Relaxed surfaces of TbPt3H (R3m)

Miller indices refer to the conventional cell with roughly a = 6.0 Å, c = 7.2 Å. A slab's termination, or an adsorbate's site, needn't be the most stable one. Unless it was free, the lattice is the bulk crystal's, which may come from another functional.

A (11-20) slab (6 H, 18 Pt and 6 Tb atoms), relaxed in RPBE:
30
Lattice="6.0028 0 0 -0.0239 8.4807 0 0 0 24.3662" pbc="T T F"
H 0.916 5.707 7.614
Tb 2.998 4.179 7.87
Pt 5.981 4.225 8.024
Pt 4.449 6.33 9.102
Pt 1.497 2.205 9.236
Pt 4.539 2.246 9.22
Pt 1.516 6.314 9.18
Pt 2.916 8.407 10.415
Tb 5.964 8.455 10.516
H 4.014 5.738 10.683
H 3.976 1.353 10.783
Tb 0.017 4.257 10.816
Pt 2.984 4.162 10.862
Pt 1.558 6.408 12.048
Pt 1.532 2.075 12.072
Pt 4.572 2.167 12.318
Pt 4.522 6.315 12.294
Tb 3.03 0.017 13.55
Pt 5.973 8.402 13.504
H 0.962 5.593 13.583
H 1.024 1.497 13.683
Tb 2.974 4.214 13.85
Pt 5.929 4.167 13.952
Pt 4.486 6.445 15.13
Pt 1.526 6.486 15.146
Pt 4.53 2.073 15.186
Pt 1.46 2.09 15.264
Pt 2.968 8.465 16.342
Tb -0.015 8.419 16.496
H 3.93 1.467 16.753

A (11-20) slab with H added as an adsorbate (7 H, 18 Pt and 6 Tb atoms), relaxed in RPBE with the first 17 atoms held:
31
Lattice="6.0028 0 0 -0.0239 8.4807 0 0 0 24.3662" pbc="T T F"
H 0.916 5.707 6.364
Tb 2.998 4.179 6.62
Pt 5.981 4.225 6.774
Pt 1.516 6.314 7.93
Pt 4.449 6.33 7.852
Pt 1.497 2.205 7.986
Pt 4.539 2.246 7.97
Pt 2.916 8.407 9.165
Tb 5.964 8.455 9.266
H 4.014 5.738 9.433
H 3.976 1.353 9.533
Pt 2.984 4.162 9.612
Tb 0.017 4.257 9.566
Pt 1.532 2.075 10.822
Pt 1.558 6.408 10.798
Pt 4.522 6.315 11.044
Pt 4.572 2.167 11.068
Tb 3.027 0.007 12.301
H 0.961 5.582 12.319
Pt 5.974 8.409 12.257
H 1.024 1.502 12.429
Tb 2.98 4.191 12.583
Pt 5.922 4.145 12.708
Pt 4.497 2.039 13.929
Pt 1.504 6.427 13.876
Pt 4.533 6.436 13.852
Pt 1.448 2.08 14.022
Pt 2.974 8.447 15.14
Tb 5.962 8.445 15.224
H 3.901 1.455 15.511
H 2.08 6.943 15.481

A (11-20) slab with H added as an adsorbate (7 H, 18 Pt and 6 Tb atoms), relaxed in RPBE with the first 17 atoms held:
31
Lattice="6.0028 0 0 -0.0239 8.4807 0 0 0 24.3662" pbc="T T F"
H 0.916 5.707 6.364
Tb 2.998 4.179 6.62
Pt 5.981 4.225 6.774
Pt 1.516 6.314 7.93
Pt 4.449 6.33 7.852
Pt 1.497 2.205 7.986
Pt 4.539 2.246 7.97
Pt 2.916 8.407 9.165
Tb 5.964 8.455 9.266
H 4.014 5.738 9.433
H 3.976 1.353 9.533
Pt 2.984 4.162 9.612
Tb 0.017 4.257 9.566
Pt 1.532 2.075 10.822
Pt 1.558 6.408 10.798
Pt 4.522 6.315 11.044
Pt 4.572 2.167 11.068
Pt 5.954 8.396 12.242
Tb 3.027 0.007 12.292
H 0.971 5.545 12.308
H 1.035 1.484 12.417
Tb 3 4.203 12.608
Pt 5.966 4.116 12.683
Pt 4.546 2.038 13.933
Pt 4.557 6.37 13.902
Pt 1.508 6.477 13.856
Pt 1.472 2.066 14.014
Pt 2.949 8.445 15.077
Tb 0 8.409 15.243
H 3.958 1.43 15.498
H 4.38 6.054 15.46

A (11-20) slab with O added as an adsorbate (6 H, 1 O, 18 Pt and 6 Tb atoms), relaxed in RPBE with the first 17 atoms held:
31
Lattice="6.0028 0 0 -0.0239 8.4807 0 0 0 24.3662" pbc="T T F"
H 0.916 5.707 6.364
Tb 2.998 4.179 6.62
Pt 5.981 4.225 6.774
Pt 1.516 6.314 7.93
Pt 4.449 6.33 7.852
Pt 1.497 2.205 7.986
Pt 4.539 2.246 7.97
Pt 2.916 8.407 9.165
Tb 5.964 8.455 9.266
H 4.014 5.738 9.433
H 3.976 1.353 9.533
Pt 2.984 4.162 9.612
Tb 0.017 4.257 9.566
Pt 1.532 2.075 10.822
Pt 1.558 6.408 10.798
Pt 4.522 6.315 11.044
Pt 4.572 2.167 11.068
Tb 3.022 0.012 12.317
H 1.003 5.592 12.321
Pt 5.962 8.408 12.251
H 1.012 1.487 12.423
Tb 2.951 4.168 12.586
Pt 5.858 4.128 12.732
Pt 1.478 6.382 13.822
Pt 4.492 6.432 13.822
Pt 4.467 2.009 13.913
Pt 1.407 2.068 14.012
Pt 2.994 0.029 15.217
Tb 5.932 8.362 15.357
H 3.887 1.482 15.508
O 1.614 7.052 15.823

A (11-20) slab with O added as an adsorbate (6 H, 1 O, 18 Pt and 6 Tb atoms), relaxed in RPBE with the first 17 atoms held:
31
Lattice="6.0028 0 0 -0.0239 8.4807 0 0 0 24.3662" pbc="T T F"
H 0.916 5.707 6.364
Tb 2.998 4.179 6.62
Pt 5.981 4.225 6.774
Pt 1.516 6.314 7.93
Pt 4.449 6.33 7.852
Pt 1.497 2.205 7.986
Pt 4.539 2.246 7.97
Pt 2.916 8.407 9.165
Tb 5.964 8.455 9.266
H 4.014 5.738 9.433
H 3.976 1.353 9.533
Pt 2.984 4.162 9.612
Tb 0.017 4.257 9.566
Pt 1.532 2.075 10.822
Pt 1.558 6.408 10.798
Pt 4.522 6.315 11.044
Pt 4.572 2.167 11.068
Pt 5.958 8.419 12.244
Tb 3.013 0.006 12.324
H 0.922 5.54 12.286
H 1.006 1.519 12.442
Tb 2.961 4.218 12.607
Pt 5.94 4.154 12.818
Pt 1.486 6.514 13.846
Pt 4.439 2.033 13.866
Pt 4.491 6.42 13.858
Pt 1.507 2.051 14.028
Pt 2.918 8.304 15.199
Tb 5.943 0.014 15.347
O 4.367 0.564 16.82
H 4.081 1.436 17.133

A (11-20) slab with CO added as an adsorbate (1 C, 6 H, 1 O, 18 Pt and 6 Tb atoms), relaxed in RPBE with the first 17 atoms held:
32
Lattice="6.0028 0 0 -0.0239 8.4807 0 0 0 24.3662" pbc="T T F"
H 0.916 5.707 6.364
Tb 2.998 4.179 6.62
Pt 5.981 4.225 6.774
Pt 1.516 6.314 7.93
Pt 4.449 6.33 7.852
Pt 1.497 2.205 7.986
Pt 4.539 2.246 7.97
Pt 2.916 8.407 9.165
Tb 5.964 8.455 9.266
H 4.014 5.738 9.433
H 3.976 1.353 9.533
Pt 2.984 4.162 9.612
Tb 0.017 4.257 9.566
Pt 1.532 2.075 10.822
Pt 1.558 6.408 10.798
Pt 4.522 6.315 11.044
Pt 4.572 2.167 11.068
H 0.955 5.556 12.249
Tb 3.02 0.007 12.292
Pt 5.962 8.357 12.335
H 0.998 1.482 12.401
Tb 2.965 4.191 12.554
Pt 5.925 4.172 12.721
Pt 4.498 2.067 13.911
Pt 1.416 2.099 13.983
Pt 1.461 6.427 14.013
Pt 4.488 6.394 13.982
Pt 2.951 0.054 15.092
Tb 5.984 0.046 15.303
C 2.998 5.86 15.283
H 3.842 1.555 15.487
O 2.99 5.366 16.371

A (11-20) slab with CO added as an adsorbate (1 C, 6 H, 1 O, 18 Pt and 6 Tb atoms), relaxed in RPBE with the first 17 atoms held:
32
Lattice="6.0028 0 0 -0.0239 8.4807 0 0 0 24.3662" pbc="T T F"
H 0.916 5.707 6.364
Tb 2.998 4.179 6.62
Pt 5.981 4.225 6.774
Pt 1.516 6.314 7.93
Pt 4.449 6.33 7.852
Pt 1.497 2.205 7.986
Pt 4.539 2.246 7.97
Pt 2.916 8.407 9.165
Tb 5.964 8.455 9.266
H 4.014 5.738 9.433
H 3.976 1.353 9.533
Pt 2.984 4.162 9.612
Tb 0.017 4.257 9.566
Pt 1.532 2.075 10.822
Pt 1.558 6.408 10.798
Pt 4.522 6.315 11.044
Pt 4.572 2.167 11.068
H 0.789 5.237 11.793
Pt 5.974 8.384 12.287
Tb 2.996 8.461 12.293
H 1.012 1.475 12.416
Tb 2.965 4.172 12.587
Pt 5.926 4.118 12.818
Pt 4.462 1.981 13.937
Pt 1.408 6.318 13.928
Pt 4.553 6.391 13.861
Pt 1.431 2.024 14.026
Pt 2.927 8.37 15.157
Tb 5.919 8.442 15.269
H 3.827 1.448 15.489
C 2.239 6.527 15.736
O 2.237 5.938 16.777

A (11-20) slab with CO added as an adsorbate (1 C, 6 H, 1 O, 18 Pt and 6 Tb atoms), relaxed in RPBE with the first 17 atoms held:
32
Lattice="6.0028 0 0 -0.0239 8.4807 0 0 0 24.3662" pbc="T T F"
H 0.916 5.707 6.364
Tb 2.998 4.179 6.62
Pt 5.981 4.225 6.774
Pt 1.516 6.314 7.93
Pt 4.449 6.33 7.852
Pt 1.497 2.205 7.986
Pt 4.539 2.246 7.97
Pt 2.916 8.407 9.165
Tb 5.964 8.455 9.266
H 4.014 5.738 9.433
H 3.976 1.353 9.533
Pt 2.984 4.162 9.612
Tb 0.017 4.257 9.566
Pt 1.532 2.075 10.822
Pt 1.558 6.408 10.798
Pt 4.522 6.315 11.044
Pt 4.572 2.167 11.068
H 0.926 5.551 12.261
Pt 5.967 8.415 12.335
Tb 3.022 0.011 12.385
H 1.021 1.457 12.384
Tb 2.973 4.207 12.6
Pt 5.914 4.162 12.694
Pt 1.509 6.485 13.864
Pt 4.501 6.456 13.858
Pt 4.556 2.013 13.954
Pt 1.38 2.074 14.04
H 3.002 2.588 14.608
Tb -0.015 8.381 15.352
Pt 2.996 8.036 15.512
C 3.123 0.473 17.134
O 3.153 1.017 18.168

A (11-20) slab with N added as an adsorbate (6 H, 1 N, 18 Pt and 6 Tb atoms), relaxed in RPBE with the first 17 atoms held:
31
Lattice="6.0028 0 0 -0.0239 8.4807 0 0 0 24.3662" pbc="T T F"
H 0.916 5.707 6.364
Tb 2.998 4.179 6.62
Pt 5.981 4.225 6.774
Pt 1.516 6.314 7.93
Pt 4.449 6.33 7.852
Pt 1.497 2.205 7.986
Pt 4.539 2.246 7.97
Pt 2.916 8.407 9.165
Tb 5.964 8.455 9.266
H 4.014 5.738 9.433
H 3.976 1.353 9.533
Pt 2.984 4.162 9.612
Tb 0.017 4.257 9.566
Pt 1.532 2.075 10.822
Pt 1.558 6.408 10.798
Pt 4.522 6.315 11.044
Pt 4.572 2.167 11.068
H 0.985 5.523 12.229
Tb 3.029 0.009 12.293
Pt 5.966 8.395 12.279
H 1.011 1.475 12.408
Tb 2.943 4.173 12.594
Pt 5.875 4.134 12.743
Pt 4.463 6.43 13.825
Pt 4.474 2.018 13.926
Pt 1.392 6.389 13.864
Pt 1.392 2.038 14.014
Pt 2.899 0.008 15.207
Tb 5.789 8.4 15.414
H 3.831 1.511 15.483
N 1.639 7.068 15.703

A (11-20) slab with N added as an adsorbate (6 H, 1 N, 18 Pt and 6 Tb atoms), relaxed in RPBE with the first 17 atoms held:
31
Lattice="6.0028 0 0 -0.0239 8.4807 0 0 0 24.3662" pbc="T T F"
H 0.916 5.707 6.364
Tb 2.998 4.179 6.62
Pt 5.981 4.225 6.774
Pt 1.516 6.314 7.93
Pt 4.449 6.33 7.852
Pt 1.497 2.205 7.986
Pt 4.539 2.246 7.97
Pt 2.916 8.407 9.165
Tb 5.964 8.455 9.266
H 4.014 5.738 9.433
H 3.976 1.353 9.533
Pt 2.984 4.162 9.612
Tb 0.017 4.257 9.566
Pt 1.532 2.075 10.822
Pt 1.558 6.408 10.798
Pt 4.522 6.315 11.044
Pt 4.572 2.167 11.068
H 0.834 5.144 11.717
Tb 3.024 0.016 12.341
Pt 5.97 8.401 12.271
H 1.044 1.529 12.437
Tb 2.971 4.191 12.551
Pt 5.882 4.149 12.756
Pt 1.267 6.34 13.749
Pt 4.542 2.075 13.937
Pt 1.506 2.131 14.028
Pt 4.464 6.447 14.001
N 2.707 6.748 15.017
Tb 0.165 0.016 15.253
Pt 3.152 0.169 15.293
H 4.011 1.796 15.559

A (11-20) slab with N added as an adsorbate (6 H, 1 N, 18 Pt and 6 Tb atoms), relaxed in RPBE with the first 17 atoms held:
31
Lattice="6.0028 0 0 -0.0239 8.4807 0 0 0 24.3662" pbc="T T F"
H 0.916 5.707 6.364
Tb 2.998 4.179 6.62
Pt 5.981 4.225 6.774
Pt 1.516 6.314 7.93
Pt 4.449 6.33 7.852
Pt 1.497 2.205 7.986
Pt 4.539 2.246 7.97
Pt 2.916 8.407 9.165
Tb 5.964 8.455 9.266
H 4.014 5.738 9.433
H 3.976 1.353 9.533
Pt 2.984 4.162 9.612
Tb 0.017 4.257 9.566
Pt 1.532 2.075 10.822
Pt 1.558 6.408 10.798
Pt 4.522 6.315 11.044
Pt 4.572 2.167 11.068
Tb 3.031 0.02 12.28
H 0.962 5.588 12.314
Pt 5.972 8.398 12.263
H 1.02 1.458 12.424
Tb 2.984 4.239 12.607
Pt 5.952 4.181 12.693
Pt 4.559 2.126 13.919
Pt 1.551 6.53 13.882
Pt 4.51 6.472 13.867
Pt 1.475 2.127 13.972
Pt 2.984 0.002 15.097
Tb 0.023 0.018 15.336
N 4.309 1.431 15.888
H 3.825 2.136 16.448

A (11-20) slab with C added as an adsorbate (1 C, 6 H, 18 Pt and 6 Tb atoms), relaxed in RPBE with the first 17 atoms held:
31
Lattice="6.0028 0 0 -0.0239 8.4807 0 0 0 24.3662" pbc="T T F"
H 0.916 5.707 6.364
Tb 2.998 4.179 6.62
Pt 5.981 4.225 6.774
Pt 1.516 6.314 7.93
Pt 4.449 6.33 7.852
Pt 1.497 2.205 7.986
Pt 4.539 2.246 7.97
Pt 2.916 8.407 9.165
Tb 5.964 8.455 9.266
H 4.014 5.738 9.433
H 3.976 1.353 9.533
Pt 2.984 4.162 9.612
Tb 0.017 4.257 9.566
Pt 1.532 2.075 10.822
Pt 1.558 6.408 10.798
Pt 4.522 6.315 11.044
Pt 4.572 2.167 11.068
H 0.813 5.143 11.698
Pt 5.962 8.423 12.261
Tb 3.017 0.013 12.364
H 1.061 1.505 12.45
Tb 2.977 4.188 12.554
Pt 5.901 4.127 12.744
Pt 1.229 6.315 13.725
Pt 4.589 2.078 13.937
Pt 1.519 2.143 14.041
Pt 4.429 6.438 13.993
C 2.675 6.962 14.811
Tb 0.167 8.475 15.249
Pt 3.142 0.263 15.359
H 4.303 1.977 15.573

A (11-20) slab with C added as an adsorbate (1 C, 6 H, 18 Pt and 6 Tb atoms), relaxed in RPBE with the first 17 atoms held:
31
Lattice="6.0028 0 0 -0.0239 8.4807 0 0 0 24.3662" pbc="T T F"
H 0.916 5.707 6.364
Tb 2.998 4.179 6.62
Pt 5.981 4.225 6.774
Pt 1.516 6.314 7.93
Pt 4.449 6.33 7.852
Pt 1.497 2.205 7.986
Pt 4.539 2.246 7.97
Pt 2.916 8.407 9.165
Tb 5.964 8.455 9.266
H 4.014 5.738 9.433
H 3.976 1.353 9.533
Pt 2.984 4.162 9.612
Tb 0.017 4.257 9.566
Pt 1.532 2.075 10.822
Pt 1.558 6.408 10.798
Pt 4.522 6.315 11.044
Pt 4.572 2.167 11.068
H 0.102 1.199 11.371
H 0.959 5.55 12.252
Tb 2.967 8.426 12.349
Pt 5.965 8.295 12.466
Tb 2.957 4.197 12.58
Pt 5.927 4.132 12.714
Pt 1.344 1.993 13.928
Pt 4.529 2.007 13.925
Pt 4.45 6.323 13.901
Pt 1.472 6.414 13.915
C 2.94 1.323 14.825
Tb 5.899 8.295 15.405
Pt 2.937 8.006 15.519
H 3.713 8.403 16.921

A (11-20) slab (6 H, 18 Pt and 6 Tb atoms), relaxed in RPBE with the first 17 atoms held:
30
Lattice="6.0028 0 0 -0.0239 8.4807 0 0 0 24.3662" pbc="T T F"
H 0.916 5.707 6.364
Tb 2.998 4.179 6.62
Pt 5.981 4.225 6.774
Pt 1.516 6.314 7.93
Pt 4.449 6.33 7.852
Pt 1.497 2.205 7.986
Pt 4.539 2.246 7.97
Pt 2.916 8.407 9.165
Tb 5.964 8.455 9.266
H 4.014 5.738 9.433
H 3.976 1.353 9.533
Pt 2.984 4.162 9.612
Tb 0.017 4.257 9.566
Pt 1.532 2.075 10.822
Pt 1.558 6.408 10.798
Pt 4.522 6.315 11.044
Pt 4.572 2.167 11.068
Tb 3.028 0.018 12.301
H 0.964 5.596 12.333
Pt 5.971 8.404 12.255
H 1.021 1.507 12.435
Tb 2.973 4.214 12.597
Pt 5.927 4.168 12.704
Pt 4.527 2.073 13.935
Pt 4.487 6.445 13.881
Pt 1.522 6.485 13.896
Pt 1.459 2.091 14.015
Pt 2.965 8.462 15.092
Tb -0.017 8.42 15.247
H 3.932 1.463 15.502
